Relaxed structures from a DFT study of these cases:
- an O vacancy with added H near the interface of amorphous HfO2 on amorphous SiO2
- an O vacancy near the interface of amorphous HfO2 on amorphous SiO2

They can include metastable forms and reference structures, such as a clean host or a free molecule. Learned potentials proposed many of the starting structures, and made any amorphous part.

A periodic cell (HHf40O149Si35, charge +3), relaxed in r2SCAN:
225
Lattice="11 0 0 0 11 0 0 0 24.3671" pbc="T T T"
Si 8.032 2.265 0.137
O 7.008 3.551 0.138
Hf 8.008 7.298 0.064
Hf 3.167 10.674 0.222
O 0.645 8.586 0.393
O 1.155 3.245 0.561
O 7.061 1.099 0.843
Hf 4.308 7.557 0.828
O 9.35 2.716 1.01
Hf 10.592 4.661 1.099
O 6.226 8.007 1.232
Hf 10.731 10.181 1.217
O 1.486 0.202 1.341
O 8.744 5.721 1.272
O 9.012 8.624 1.408
Hf 7.289 9.984 1.475
O 3.882 0.778 1.861
O 3.298 9.168 1.932
O 9.094 0.114 2.029
Hf 2.182 2.092 2.014
O 4.163 3.268 2.268
O 0.568 5.948 2.348
Hf 5.664 1.856 2.365
O 3.422 6.609 2.415
O 7.388 2.879 2.795
O 5.793 10.628 2.843
Hf 7.784 4.877 2.93
O 0.259 9.018 2.938
O 0.266 1.667 3.05
Hf 9.265 1.893 3.074
O 9.806 4.122 3.154
Hf 1.752 7.617 3.221
O 1.754 3.636 3.364
O 7.662 9.219 3.36
Hf 3.856 4.855 3.484
O 5.842 5.395 3.456
Hf 9.393 8.253 3.487
Hf 3.758 10.419 3.498
O 8.247 6.62 3.993
O 2.725 1.099 4.096
O 5.514 1.578 4.305
Hf 0.277 5.046 4.334
O 8.256 0.639 4.443
O 2.911 8.72 4.536
O 2.222 5.972 4.594
O 10.968 7.108 4.592
Hf 6.729 10.197 4.803
Hf 1.088 2.098 4.925
O 7.63 4.378 4.98
O 3.854 3.728 5.23
O 9.902 2.433 5.303
Hf 6.636 6.195 5.419
O 6.14 8.252 5.353
O 9.331 9.034 5.412
O 4.693 10.382 5.361
O 0.272 0.235 5.517
O 4.576 6.263 5.705
O 1.218 3.918 5.825
Hf 4.358 1.821 5.851
O 9.982 5.265 6.046
Hf 9.292 0.509 6.162
Hf 4.267 8.327 6.183
Hf 10.008 7.392 6.403
Hf 8.698 3.77 6.508
Hf 2.791 5.204 6.479
O 2.284 1.495 6.639
O 7.391 10.693 6.715
O 5.971 2.515 6.94
O 8.047 7.039 6.922
Hf 1.203 10.555 7.127
O 0.478 8.526 7.179
O 6.81 4.947 7.275
O 2.808 9.389 7.352
O 8.549 1.912 7.484
O 1.139 5.847 7.71
O 4.526 0.774 7.76
O 3.569 3.819 7.797
O 3.463 6.793 7.828
O 10.369 10.871 7.918
O 5.098 8.764 8.033
Hf 6.702 0.899 8.162
O 0.651 3.065 8.517
Hf 5.505 3.815 8.478
Hf 2.41 2.278 8.571
O 9.01 4.315 8.596
Hf 1.699 7.682 8.601
Hf 7.812 6.196 8.714
O 2.017 0.323 8.974
O 9.805 6.753 9.007
Hf 3.943 10.238 8.992
Hf 0.061 4.811 9.217
O 6.76 2.622 9.478
O 5.905 5.512 9.504
Hf 4.871 7.33 9.526
O 8.327 0.416 9.643
O 6.987 7.823 9.594
O 5.888 10.686 9.616
O 3.126 8.487 9.807
O 0.447 9.029 9.826
Hf 10.253 10.69 9.884
O 3.999 2.537 9.963
Hf 8.708 2.523 10.11
O 1.024 6.49 10.231
O 10.592 1.455 10.71
Hf 10.306 7.603 10.816
Hf 7.129 9.576 10.798
O 9.958 4.001 10.871
O 1.524 4.104 10.852
O 3.715 6.029 10.866
O 9.17 9.289 10.923
O 5.157 8.607 11.186
H 4.416 5.489 11.255
O 3.767 10.771 11.269
O 8.727 6.578 11.608
Hf 4.101 1.691 11.694
O 8.182 2.306 11.998
Hf 0.278 2.942 11.995
Hf 1.948 5.77 12.026
Si 4.118 9.416 12.15
O 7.113 10.916 12.192
O 2.321 2.109 12.467
O 0.427 7.113 12.555
O 5.673 2.033 12.748
O 7.075 8.192 12.815
O 2.79 8.747 12.8
Si 7.174 1.374 12.875
Si 8.176 6.99 13.061
O 0.79 4.486 13.363
O 5.031 9.811 13.442
O 3.166 6.118 13.533
O 0.181 1.869 13.711
O 2.036 10.932 13.825
Si 1.714 1.484 13.918
O 9.346 7.752 13.903
O 7.58 5.798 13.964
Si 10.913 7.484 14.095
Si 6.127 8.774 14.072
Si 2.157 9.385 14.194
O 7.599 1.143 14.421
O 5.326 7.454 14.547
O 0.685 8.82 14.487
O 9.518 4.253 14.693
Si 4.24 6.23 14.723
O 4.939 4.763 14.803
Si 0.079 4.678 14.857
O 2.627 2.166 15.023
O 7.156 9.56 15.027
O 0.231 6.279 15.096
Si 8.159 4.957 15.246
O 3.063 9.173 15.485
Si 7.774 10.997 15.556
O 7.093 3.887 15.821
O 0.681 3.924 16.122
Si 5.49 3.916 16.086
O 9.317 10.954 16.066
O 4.897 2.412 16.202
O 3.54 6.461 16.164
Si 3.38 1.921 16.45
O 8.553 5.985 16.435
O 6.96 0.322 16.909
O 3.199 0.393 16.878
O 0.381 1.376 16.883
Si 3.459 9.811 16.922
O 5.029 9.645 17.126
Si 0.944 2.856 17.321
Si 10.026 0.608 17.384
O 4.966 4.658 17.44
O 2.548 2.8 17.521
Si 4.314 6.144 17.556
O 5.588 7.113 17.701
Si 6.263 10.287 17.923
Si 8.888 5.82 18.015
O 9.137 1.742 18.144
O 2.686 9.053 18.101
O 8.817 4.267 18.398
O 10.295 6.52 18.375
O 7.171 9.021 18.392
O 10.303 10.482 18.516
O 0.214 3.271 18.697
O 3.29 6.49 18.751
Si 6.617 7.565 18.849
Si 9.633 3.031 18.999
O 7.816 6.533 18.953
O 5.879 0.095 19.265
Si 2.669 7.918 19.257
O 1.167 7.711 19.691
Si 10.659 7.214 19.795
Si 9.793 10.139 20.026
O 9.782 8.532 20.167
O 5.931 7.51 20.304
O 8.317 10.716 20.337
Si 6.84 0.328 20.544
O 9.396 2.839 20.588
O 3.522 8.424 20.555
O 6.947 1.911 20.816
O 10.461 6.108 20.982
O 10.797 10.852 21.1
Si 4.669 7.545 21.298
Si 8.119 2.729 21.567
O 3.998 6.122 21.674
O 6.124 10.628 21.812
O 7.586 4.192 21.995
Si 10.637 6.513 22.544
O 0.997 7.462 22.466
Si 0.313 0.287 22.556
O 0.874 1.826 22.572
O 2.498 4.042 22.744
O 5.282 8.255 22.651
O 5.076 4.06 22.855
Si 3.791 5.046 22.882
O 1.629 10.25 22.905
O 8.456 1.949 22.972
O 9.36 7.347 23.048
Si 6.031 9.649 23.059
Si 6.578 4.499 23.228
Si 1.506 8.622 23.423
Si 1.864 2.746 23.48
O 10.823 5.312 23.629
O 6.689 6.025 23.672
O 7.455 9.34 23.789
O 10.334 10.963 23.778
O 3.067 8.601 23.869
O 2.958 1.72 24.131
O 3.787 5.899 24.252
O 5.146 10.288 24.277

A periodic cell (HHf40O149Si35, charge +1), relaxed in r2SCAN:
225
Lattice="11 0 0 0 11 0 0 0 24.3671" pbc="T T T"
O 7.032 3.691 0.077
Hf 8.032 7.358 0.137
Si 7.985 2.37 0.181
Hf 3.297 10.754 0.231
O 0.78 8.705 0.533
O 1.185 3.268 0.564
O 7.018 1.257 0.934
Hf 4.325 7.595 0.901
O 9.302 2.799 1.073
Hf 10.594 4.624 1.143
O 6.239 8.015 1.216
O 1.605 0.255 1.276
Hf 10.798 10.349 1.329
O 9.04 8.713 1.395
O 8.709 5.838 1.487
Hf 7.259 10.084 1.48
O 3.972 0.878 1.873
O 3.412 9.265 1.889
O 9.023 0.14 1.977
Hf 2.217 2.098 2.061
O 0.648 5.875 2.285
O 4.177 3.368 2.503
O 3.442 6.699 2.48
Hf 5.654 1.945 2.683
O 0.18 1.469 2.941
O 5.825 10.777 2.926
O 7.372 3.012 2.977
O 0.203 9.119 2.987
Hf 9.239 1.886 3.091
O 9.813 4.129 3.224
Hf 7.892 4.972 3.197
Hf 1.64 7.633 3.225
O 7.538 9.119 3.296
O 1.571 3.497 3.405
Hf 9.338 8.268 3.404
Hf 3.717 10.45 3.507
O 5.965 5.493 3.636
Hf 3.992 5.062 3.655
O 2.547 1.007 3.924
Hf 0.386 4.986 4.327
O 8.342 6.653 4.333
O 8.169 0.586 4.353
O 10.915 7.096 4.41
O 2.742 8.755 4.498
O 5.359 1.67 4.623
O 2.189 5.981 4.602
Hf 6.672 10.086 4.835
Hf 1.11 1.981 4.968
O 9.984 2.32 5.17
O 4.682 10.163 5.229
O 3.897 3.877 5.322
O 9.27 9.085 5.306
O 7.623 4.409 5.446
O 6.148 8.166 5.464
O 4.461 6.299 5.576
O 0.281 0.158 5.652
Hf 6.53 6.208 5.693
O 1.275 3.86 5.821
O 10.173 5.282 6.031
Hf 9.204 0.335 6.055
Hf 4.134 8.36 6.15
Hf 9.824 7.291 6.213
Hf 4.453 2.175 6.32
O 2.427 1.611 6.606
Hf 9.063 3.609 6.557
Hf 2.768 5.15 6.569
O 7.297 10.634 6.692
O 8.045 6.783 7.055
O 0.469 8.044 7.109
O 8.388 1.814 7.155
Hf 0.834 10.086 7.196
O 2.767 9.645 7.385
O 4.868 0.534 7.54
O 5.928 2.841 7.579
O 3.25 6.956 7.565
O 9.818 10.309 7.754
O 3.423 3.687 7.926
O 5.089 8.742 7.927
O 0.02 3.033 8.029
O 1.247 5.524 7.985
O 5.831 5.775 8.051
Hf 6.771 0.939 8.194
Hf 1.847 2.233 8.471
O 8.801 4.241 8.483
O 0.909 0.445 8.672
Hf 1.663 7.43 8.762
Hf 7.783 6.036 8.939
Hf 4.026 10.316 8.964
Hf 5.12 3.975 9.212
Hf 10.826 4.645 9.197
O 9.797 6.512 9.219
Hf 4.882 7.319 9.323
O 3.327 1.27 9.5
O 8.42 1.109 9.643
O 0.426 8.946 9.595
O 6.098 10.458 9.59
O 3.182 8.437 9.71
Hf 10.116 10.807 9.713
O 6.914 7.593 9.803
O 5.919 2.235 10.095
O 3.913 5.642 10.091
O 6.871 4.62 10.175
O 1.387 3.552 10.288
O 1.111 6.231 10.445
Hf 7.993 2.921 10.537
O 9.082 9.283 10.663
O 9.834 3.749 10.89
Hf 10.409 7.662 10.863
Hf 7.067 9.359 10.965
O 10.867 0.961 11.098
Hf 4.208 1.753 11.336
O 5.132 8.363 11.3
O 3.878 10.629 11.271
Hf 2.57 4.878 11.374
O 8.934 6.655 11.85
Hf 0.22 2.651 11.922
Si 4.205 9.356 12.195
O 7.271 10.878 12.183
O 2.404 2.077 12.321
O 7.894 2.414 12.402
O 0.394 7.811 12.542
O 5.426 1.654 12.875
Si 6.98 1.216 13.033
O 1.067 4.391 13.005
H 3.138 7.034 12.963
O 7.238 8.222 12.977
O 2.95 8.638 12.992
O 3.467 6.094 13.105
Si 8.37 7.056 13.284
O 5.178 9.768 13.457
Si 1.902 1.483 13.793
O 0.354 1.894 13.772
O 2.108 10.899 13.79
O 7.696 5.855 14.123
Si 0.049 7.635 14.097
Si 6.193 8.735 14.166
O 9.688 4.216 14.256
O 9.446 7.792 14.256
Si 2.284 9.409 14.314
Si 0.28 4.632 14.455
Si 4.387 6.107 14.512
O 5.4 7.367 14.509
O 7.406 0.972 14.577
O 5.038 4.636 14.607
O 0.481 6.214 14.707
O 0.905 8.782 14.842
O 2.822 2.162 14.904
Si 8.415 4.788 15.122
O 7.1 9.443 15.293
O 3.329 9.332 15.524
O 7.231 3.824 15.708
Si 7.717 10.915 15.741
O 0.734 3.924 15.83
O 3.496 6.327 15.844
Si 5.622 3.902 15.967
O 9.284 10.977 16.176
O 4.973 2.445 16.26
Si 3.418 2.003 16.397
O 9.118 5.502 16.385
O 3.102 0.524 16.937
O 0.364 1.468 16.855
Si 3.399 9.95 17.014
O 6.97 0.309 17.11
Si 0.934 2.984 17.132
O 5.102 4.81 17.225
Si 4.224 6.185 17.305
Si 10.048 0.692 17.429
O 2.543 2.963 17.366
O 4.888 9.854 17.519
O 5.321 7.336 17.561
Si 8.973 5.752 17.97
O 2.469 9.071 17.989
O 9.189 1.845 18.208
Si 6.215 10.389 18.181
O 7.668 6.592 18.251
O 3.097 6.446 18.433
O 0.202 3.497 18.489
O 10.258 6.569 18.488
O 7.024 9.053 18.61
O 10.376 10.591 18.575
Si 6.48 7.532 18.675
O 8.752 4.363 18.751
Si 9.718 3.124 19.064
Si 2.635 7.883 19.088
O 5.928 0.268 19.487
O 1.228 7.671 19.78
Si 10.689 7.255 19.882
Si 9.877 10.218 20.081
O 5.962 7.107 20.15
O 3.702 8.381 20.214
O 9.851 8.608 20.204
O 8.4 10.792 20.39
Si 6.988 0.518 20.671
O 9.664 2.868 20.674
O 7.18 2.104 20.795
O 10.475 6.179 21.082
Si 4.748 7.543 21.135
O 10.891 10.898 21.152
Si 8.343 2.854 21.626
O 3.931 6.273 21.712
O 7.804 4.326 22.004
O 6.319 10.956 22.019
O 5.403 8.48 22.301
Si 0.413 0.328 22.613
O 0.977 1.866 22.589
Si 10.654 6.579 22.648
O 1.032 7.496 22.606
O 5.193 4.215 22.672
O 2.582 4.108 22.778
Si 3.868 5.131 22.879
O 1.718 10.28 22.939
O 8.527 2.042 23.038
Si 6.13 9.736 23.026
Si 6.681 4.627 23.147
O 9.412 7.452 23.136
Si 1.952 2.8 23.509
Si 1.586 8.674 23.526
O 6.764 6.16 23.561
O 10.763 5.333 23.689
O 10.425 0.02 23.826
O 7.506 9.356 23.795
O 3.179 8.619 23.852
O 3.075 1.793 24.117
O 3.92 5.912 24.288
O 5.258 10.275 24.303

A periodic cell (HHf40O149Si35, charge +1), relaxed in r2SCAN:
225
Lattice="11 0 0 0 11 0 0 0 24.3671" pbc="T T T"
O 7.031 3.698 0.065
Hf 8.038 7.357 0.144
Si 7.984 2.378 0.179
Hf 3.315 10.761 0.225
O 1.2 3.274 0.566
O 0.805 8.725 0.565
O 7.016 1.265 0.931
Hf 4.332 7.598 0.898
O 9.298 2.806 1.077
Hf 10.599 4.616 1.149
O 6.244 8.013 1.217
O 1.633 0.265 1.276
O 9.044 8.722 1.394
Hf 10.814 10.386 1.364
O 8.713 5.844 1.504
Hf 7.259 10.086 1.469
O 3.989 0.887 1.871
O 3.431 9.274 1.881
O 9.011 0.144 1.977
Hf 2.236 2.103 2.056
O 0.655 5.87 2.287
O 4.172 3.374 2.515
O 3.445 6.701 2.474
Hf 5.656 1.95 2.699
O 0.165 1.422 2.923
O 5.831 10.783 2.93
O 7.37 3.021 2.983
O 0.2 9.129 3
Hf 9.232 1.886 3.091
O 9.815 4.125 3.23
Hf 7.902 4.978 3.214
Hf 1.633 7.633 3.212
O 7.532 9.112 3.287
O 1.541 3.473 3.404
Hf 9.335 8.27 3.395
Hf 3.723 10.452 3.501
Hf 4.005 5.077 3.66
O 5.975 5.498 3.651
O 2.547 1.006 3.917
Hf 0.389 4.982 4.33
O 8.351 6.659 4.347
O 8.16 0.588 4.35
O 10.918 7.097 4.401
O 2.75 8.75 4.482
O 5.352 1.681 4.638
O 2.191 5.976 4.596
Hf 6.673 10.076 4.828
Hf 1.114 1.97 4.966
O 9.992 2.312 5.166
O 4.684 10.163 5.226
O 3.903 3.884 5.325
O 9.263 9.096 5.298
O 7.636 4.414 5.47
O 6.144 8.16 5.465
O 4.457 6.3 5.573
O 0.289 0.15 5.673
Hf 6.53 6.203 5.716
O 1.281 3.857 5.823
Hf 9.211 0.327 6.041
O 10.181 5.287 6.033
Hf 4.124 8.359 6.134
Hf 9.825 7.296 6.199
Hf 4.447 2.187 6.34
O 2.424 1.618 6.607
Hf 9.088 3.603 6.577
Hf 2.766 5.156 6.567
O 7.295 10.626 6.687
O 8.389 1.808 7.139
O 8.055 6.799 7.058
O 0.458 8.051 7.113
Hf 0.821 10.095 7.239
O 2.759 9.663 7.383
O 4.862 0.537 7.548
O 3.224 6.975 7.54
O 5.93 2.823 7.632
O 9.797 10.33 7.764
O 3.428 3.682 7.914
O 5.081 8.743 7.919
O 10.993 3.06 8.008
O 1.249 5.518 8
O 5.839 5.784 8.023
Hf 6.787 0.915 8.176
Hf 1.809 2.278 8.459
O 8.79 4.235 8.504
O 0.885 0.487 8.696
Hf 1.65 7.429 8.765
Hf 7.788 6.042 8.929
Hf 4.037 10.292 8.947
Hf 5.107 3.986 9.225
Hf 10.829 4.659 9.227
O 9.787 6.512 9.241
Hf 4.88 7.316 9.32
O 3.303 1.281 9.501
O 8.397 1.148 9.642
O 0.412 8.97 9.582
O 6.115 10.446 9.571
O 3.177 8.435 9.698
Hf 10.092 10.82 9.73
O 6.918 7.596 9.798
O 3.91 5.641 10.021
O 5.88 2.247 10.199
O 6.859 4.63 10.169
O 1.369 3.543 10.276
Hf 7.988 2.948 10.54
O 1.083 6.265 10.458
O 9.056 9.297 10.675
O 9.821 3.744 10.909
Hf 10.412 7.683 10.885
Hf 7.043 9.338 10.968
O 10.799 0.948 11.146
Hf 4.138 1.749 11.243
O 5.126 8.346 11.277
O 3.912 10.617 11.254
Hf 2.614 5 11.444
Hf 0.251 2.661 11.901
O 8.959 6.664 11.887
O 7.202 10.943 12.129
Si 4.177 9.317 12.187
O 2.406 1.995 12.32
O 7.843 2.468 12.435
O 0.363 7.895 12.561
O 5.409 1.675 13.047
O 1.027 4.378 12.978
O 3.538 5.817 12.989
O 7.258 8.241 12.98
O 2.929 8.674 12.989
Si 7.06 1.214 13.064
Si 8.392 7.079 13.319
O 5.189 9.757 13.421
Si 1.889 1.459 13.807
O 0.36 1.916 13.776
H 5.009 1.895 13.905
O 2.064 10.886 13.905
Si 0.061 7.648 14.117
Si 6.151 8.684 14.149
O 7.719 5.88 14.166
O 9.669 4.189 14.263
O 9.456 7.828 14.293
Si 2.316 9.371 14.337
Si 0.262 4.615 14.431
Si 4.349 6.02 14.366
O 5.36 7.311 14.397
O 7.435 0.926 14.594
O 5.119 4.602 14.619
O 0.45 6.195 14.674
O 2.905 2.159 14.844
O 0.953 8.732 14.904
Si 8.431 4.793 15.149
O 7.041 9.398 15.301
O 3.387 9.313 15.542
O 3.489 6.266 15.736
O 7.263 3.828 15.773
O 0.739 3.903 15.8
Si 7.681 10.847 15.771
Si 5.648 3.929 16.003
O 4.991 2.448 16.236
O 9.236 10.918 16.238
Si 3.426 2.011 16.377
O 9.169 5.49 16.4
O 0.334 1.454 16.837
O 3.109 0.528 16.889
Si 3.367 9.949 17.026
O 6.867 0.288 17.083
Si 0.914 2.971 17.106
O 5.071 4.814 17.243
Si 4.203 6.206 17.202
O 2.527 2.951 17.334
Si 10.035 0.674 17.448
O 5.324 7.347 17.441
O 4.792 9.844 17.686
Si 8.964 5.746 17.976
O 2.372 9.103 17.97
O 9.174 1.831 18.219
O 7.636 6.568 18.199
Si 6.177 10.379 18.212
O 3.085 6.5 18.333
O 0.188 3.488 18.464
O 10.226 6.577 18.516
Si 6.449 7.524 18.596
O 7.018 9.042 18.568
O 10.396 10.595 18.603
O 8.741 4.358 18.761
Si 2.604 7.899 19.044
Si 9.712 3.119 19.061
O 5.956 0.274 19.514
O 1.229 7.632 19.78
Si 10.686 7.249 19.903
O 5.91 7.104 20.067
Si 9.895 10.218 20.107
O 3.672 8.392 20.174
O 9.87 8.611 20.237
O 8.415 10.786 20.408
Si 7.015 0.53 20.691
O 9.685 2.874 20.674
O 7.207 2.117 20.796
O 10.48 6.173 21.103
Si 4.73 7.559 21.083
O 10.902 10.906 21.177
Si 8.367 2.868 21.629
O 3.928 6.294 21.695
O 7.825 4.34 22.004
O 6.345 10.987 22.046
O 5.413 8.506 22.232
Si 0.425 0.339 22.635
O 0.991 1.876 22.597
O 5.204 4.235 22.645
O 1.035 7.504 22.63
Si 10.662 6.581 22.665
O 2.593 4.119 22.773
Si 3.877 5.149 22.86
O 8.544 2.054 23.041
Si 6.138 9.733 23.008
O 1.728 10.288 22.956
Si 6.69 4.638 23.135
O 9.423 7.456 23.15
Si 1.97 2.812 23.509
Si 1.594 8.682 23.547
O 6.772 6.17 23.554
O 10.767 5.332 23.703
O 3.192 8.622 23.848
O 7.508 9.341 23.785
O 10.442 0.036 23.852
O 3.094 1.806 24.116
O 3.934 5.922 24.273
O 5.27 10.259 24.296

A periodic cell (HHf40O149Si35, charge +1), relaxed in r2SCAN:
225
Lattice="11 0 0 0 11 0 0 0 24.3671" pbc="T T T"
O 7.025 3.698 0.088
Hf 8.04 7.361 0.144
Si 7.988 2.385 0.19
Hf 3.298 10.761 0.224
O 0.791 8.709 0.53
O 1.197 3.277 0.566
O 7.021 1.264 0.937
Hf 4.339 7.61 0.892
O 9.305 2.815 1.083
Hf 10.606 4.631 1.146
O 6.251 8.022 1.231
O 1.611 0.263 1.276
Hf 10.803 10.354 1.32
O 9.051 8.727 1.391
O 8.723 5.848 1.501
Hf 7.267 10.086 1.474
O 3.98 0.885 1.869
O 3.404 9.267 1.89
O 9.033 0.153 1.973
Hf 2.224 2.104 2.059
O 0.662 5.889 2.284
O 4.197 3.378 2.496
O 3.464 6.704 2.472
Hf 5.67 1.951 2.669
O 0.197 1.486 2.942
O 5.835 10.779 2.918
O 7.385 3.018 2.985
O 0.215 9.129 2.981
Hf 9.254 1.893 3.094
O 9.832 4.137 3.234
Hf 7.912 4.977 3.212
Hf 1.656 7.647 3.204
O 7.555 9.129 3.294
O 1.59 3.51 3.407
Hf 9.352 8.275 3.4
Hf 3.73 10.461 3.498
Hf 4.016 5.07 3.642
O 5.987 5.498 3.645
O 2.564 1.019 3.928
Hf 0.399 5.006 4.325
O 8.362 6.665 4.344
O 8.183 0.594 4.353
O 10.935 7.11 4.409
O 2.756 8.761 4.493
O 5.372 1.669 4.611
O 2.209 5.992 4.589
Hf 6.686 10.094 4.83
Hf 1.127 1.998 4.97
O 10.007 2.327 5.175
O 4.693 10.177 5.225
O 3.921 3.883 5.319
O 9.289 9.099 5.297
O 7.66 4.425 5.462
O 6.155 8.173 5.457
O 0.304 0.169 5.65
O 4.476 6.305 5.57
Hf 6.55 6.216 5.703
O 1.293 3.887 5.822
Hf 9.224 0.338 6.051
O 10.208 5.306 6.053
Hf 4.133 8.37 6.128
Hf 9.839 7.311 6.213
Hf 4.463 2.161 6.301
Hf 2.787 5.165 6.533
O 2.44 1.637 6.611
Hf 9.106 3.614 6.579
O 7.318 10.63 6.687
O 8.064 6.798 7.066
O 0.489 8.052 7.117
O 8.409 1.816 7.153
Hf 0.858 10.11 7.199
O 2.79 9.67 7.384
O 4.889 0.543 7.544
O 3.245 6.987 7.538
O 5.952 2.83 7.556
O 9.838 10.303 7.744
O 3.449 3.715 7.929
O 5.118 8.752 7.91
O 0.029 3.067 8.009
O 5.847 5.777 8.048
O 1.353 5.503 8.085
Hf 6.802 0.923 8.2
Hf 1.854 2.262 8.492
O 8.809 4.235 8.501
O 0.911 0.474 8.673
Hf 1.659 7.465 8.784
Hf 7.808 6.035 8.944
Hf 4.045 10.348 8.979
Hf 5.192 3.897 9.176
Hf 10.844 4.634 9.241
H 3.116 5.345 9.205
O 9.821 6.5 9.24
Hf 4.922 7.366 9.269
O 3.346 1.297 9.496
O 8.449 1.109 9.639
O 0.428 8.956 9.61
O 6.121 10.44 9.581
O 3.196 8.448 9.685
Hf 10.113 10.783 9.716
O 6.933 7.593 9.791
O 3.747 5.617 9.908
O 5.967 2.191 10.069
O 6.866 4.615 10.174
O 1.38 3.532 10.307
O 1.108 6.264 10.512
Hf 8.002 2.907 10.553
O 9.066 9.264 10.653
O 9.844 3.723 10.9
Hf 10.411 7.664 10.904
Hf 7.06 9.35 11.001
O 10.863 0.894 11.128
O 3.905 10.618 11.23
O 5.122 8.332 11.254
Hf 4.185 1.761 11.366
Hf 2.469 4.977 11.622
Hf 0.23 2.595 11.911
O 8.962 6.639 11.896
Si 4.178 9.318 12.165
O 7.319 10.898 12.159
O 2.394 2.031 12.343
O 7.895 2.425 12.418
O 0.365 7.875 12.576
O 5.434 1.642 12.86
Si 6.99 1.21 13.031
O 1.006 4.367 13.021
O 3.518 5.869 13.009
O 7.257 8.215 12.979
O 2.926 8.696 12.976
Si 8.389 7.06 13.327
O 5.208 9.752 13.378
Si 1.892 1.483 13.841
O 0.344 1.897 13.782
O 2.098 10.913 13.921
Si 0.061 7.651 14.134
Si 6.155 8.692 14.143
O 7.704 5.868 14.17
O 9.65 4.185 14.282
O 9.453 7.813 14.3
Si 2.327 9.388 14.334
Si 4.347 6.043 14.393
O 5.357 7.326 14.41
Si 0.228 4.615 14.487
O 7.391 0.946 14.573
O 5.093 4.618 14.625
O 0.449 6.195 14.693
O 2.81 2.237 14.907
O 0.958 8.749 14.896
Si 8.398 4.778 15.161
O 7.032 9.413 15.294
O 3.398 9.306 15.539
Si 7.647 10.885 15.746
O 7.233 3.816 15.775
O 0.709 3.913 15.849
O 3.473 6.291 15.751
Si 5.615 3.915 15.998
O 9.203 10.95 16.225
O 4.956 2.459 16.299
Si 3.401 2.022 16.399
O 9.14 5.479 16.409
O 3.076 0.523 16.868
O 0.304 1.461 16.859
Si 3.358 9.953 17.021
O 6.841 0.305 17.073
Si 0.899 2.966 17.146
O 5.069 4.833 17.237
Si 4.198 6.215 17.213
Si 9.995 0.684 17.448
O 2.503 2.936 17.395
O 5.308 7.369 17.449
O 4.771 9.863 17.711
Si 8.941 5.747 17.983
O 2.363 9.097 17.961
O 9.142 1.838 18.237
O 7.623 6.584 18.205
Si 6.166 10.4 18.207
O 3.082 6.5 18.351
O 0.164 3.49 18.495
O 10.21 6.578 18.509
Si 6.439 7.546 18.596
O 7.01 9.063 18.565
O 10.347 10.588 18.592
O 8.717 4.368 18.782
Si 2.593 7.904 19.045
Si 9.684 3.124 19.076
O 5.956 0.289 19.517
O 1.211 7.639 19.771
Si 10.671 7.252 19.894
O 5.902 7.128 20.07
Si 9.875 10.218 20.102
O 3.649 8.398 20.189
O 9.851 8.61 20.241
O 8.406 10.792 20.443
Si 7.001 0.535 20.704
O 9.666 2.877 20.69
O 7.186 2.123 20.823
O 10.466 6.173 21.095
Si 4.718 7.566 21.085
O 10.908 10.906 21.152
Si 8.352 2.872 21.645
O 3.928 6.29 21.695
O 7.816 4.345 22.028
O 6.319 10.987 22.054
O 5.401 8.499 22.247
Si 0.423 0.339 22.611
O 0.986 1.877 22.592
O 1.037 7.501 22.604
O 5.197 4.234 22.668
Si 10.661 6.581 22.653
O 2.588 4.122 22.777
Si 3.871 5.154 22.864
O 1.726 10.29 22.942
Si 6.125 9.732 23.015
O 8.541 2.058 23.055
Si 6.68 4.639 23.157
O 9.423 7.454 23.151
Si 1.963 2.812 23.507
Si 1.594 8.679 23.52
O 6.76 6.171 23.579
O 10.775 5.338 23.698
O 10.433 0.028 23.822
O 3.186 8.627 23.845
O 7.501 9.345 23.788
O 3.083 1.802 24.116
O 3.923 5.934 24.274
O 5.256 10.249 24.309
